Relaxed surfaces of Sm3Hg5In (P63/mcm)

Miller indices refer to the conventional cell with roughly a = 9.1 Å, c = 6.4 Å. A slab's termination, or an adsorbate's site, needn't be the most stable one. Unless it was free, the lattice is the bulk crystal's, which may come from another functional.

A (10-10) slab with H added as an adsorbate (1 H, 10 Hg, 2 In and 6 Sm atoms), relaxed in RPBE with the first 12 atoms held:
19
Lattice="6.5442 0 0 0 9.226 0 0 0 20.8857" pbc="T T F"
Hg 1.636 2.874 6.1
Hg 4.908 6.352 6.1
Sm 4.908 3.261 6.653
Sm 1.636 5.965 6.653
Hg 0 0 6.775
Hg 3.272 0 6.775
Hg 4.908 1.57 9.193
Sm 1.636 1.657 9.193
In 0 4.613 9.193
In 3.272 4.613 9.193
Sm 4.908 7.569 9.193
Hg 1.636 7.656 9.193
Hg 0.002 0.021 11.626
Hg 3.278 9.225 11.611
Sm 4.629 3.295 11.807
Sm 1.955 5.953 11.81
Hg 1.255 2.899 12.214
Hg 5.344 6.349 12.222
H 3.311 4.64 12.951

A (10-10) slab with H added as an adsorbate (1 H, 10 Hg, 2 In and 6 Sm atoms), relaxed in RPBE with the first 12 atoms held:
19
Lattice="6.5442 0 0 0 9.226 0 0 0 20.8857" pbc="T T F"
Hg 1.636 2.874 6.1
Hg 4.908 6.352 6.1
Sm 4.908 3.261 6.653
Sm 1.636 5.965 6.653
Hg 0 0 6.775
Hg 3.272 0 6.775
Hg 4.908 1.57 9.193
Sm 1.636 1.657 9.193
In 0 4.613 9.193
In 3.272 4.613 9.193
Sm 4.908 7.569 9.193
Hg 1.636 7.656 9.193
Hg 0.02 0.027 11.608
Hg 3.252 0.027 11.608
Sm 1.636 5.985 11.701
Sm 4.908 3.204 11.838
Hg 4.908 6.406 11.982
Hg 1.636 2.89 12.27
H 4.908 4.94 13.272

A (10-10) slab with H added as an adsorbate (1 H, 10 Hg, 2 In and 6 Sm atoms), relaxed in RPBE with the first 12 atoms held:
19
Lattice="6.5442 0 0 0 9.226 0 0 0 20.8857" pbc="T T F"
Hg 1.636 2.874 6.1
Hg 4.908 6.352 6.1
Sm 4.908 3.261 6.653
Sm 1.636 5.965 6.653
Hg 0 0 6.775
Hg 3.272 0 6.775
Hg 4.908 1.57 9.193
Sm 1.636 1.657 9.193
In 0 4.613 9.193
In 3.272 4.613 9.193
Sm 4.908 7.569 9.193
Hg 1.636 7.656 9.193
Hg 3.281 0.021 11.669
Hg 6.535 0.021 11.669
Sm 1.636 6.034 11.749
Sm 4.908 3.14 11.848
Hg 1.636 2.955 12.176
Hg 4.908 6.296 12.256
H 4.908 1.287 12.98

A (10-10) slab (10 Hg, 2 In and 6 Sm atoms), relaxed in RPBE with the first 12 atoms held:
18
Lattice="6.5442 0 0 0 9.226 0 0 0 20.8857" pbc="T T F"
Hg 1.636 2.874 6.1
Hg 4.908 6.352 6.1
Sm 4.908 3.261 6.653
Sm 1.636 5.965 6.653
Hg 0 0 6.775
Hg 3.272 0 6.775
Hg 4.908 1.57 9.193
Sm 1.636 1.657 9.193
In 0 4.613 9.193
In 3.272 4.613 9.193
Sm 4.908 7.569 9.193
Hg 1.636 7.656 9.193
Hg 0 0.001 11.629
Hg 3.272 9.225 11.624
Sm 4.892 3.264 11.735
Sm 1.655 5.962 11.735
Hg 1.62 2.886 12.29
Hg 4.929 6.34 12.29
